Relaxed crystal structures

Mn3As2 (C2/m), relaxed in r2SCAN:
{"group": "C2/m", "cell": {"a": 13.318, "b": 3.73, "c": 9.264, "beta": 132.11}, "sites": [["Mn", "2a", 0, 0, 0], ["Mn", "2d", 0, 0.5, 0.5], ["Mn", "4i", 0.1206, 0, 0.4211], ["Mn", "4i", 0.2003, 0, 0.8282], ["As", "4i", 0.2521, 0, 0.316], ["As", "4i", 0.4419, 0, 0.1606]]}
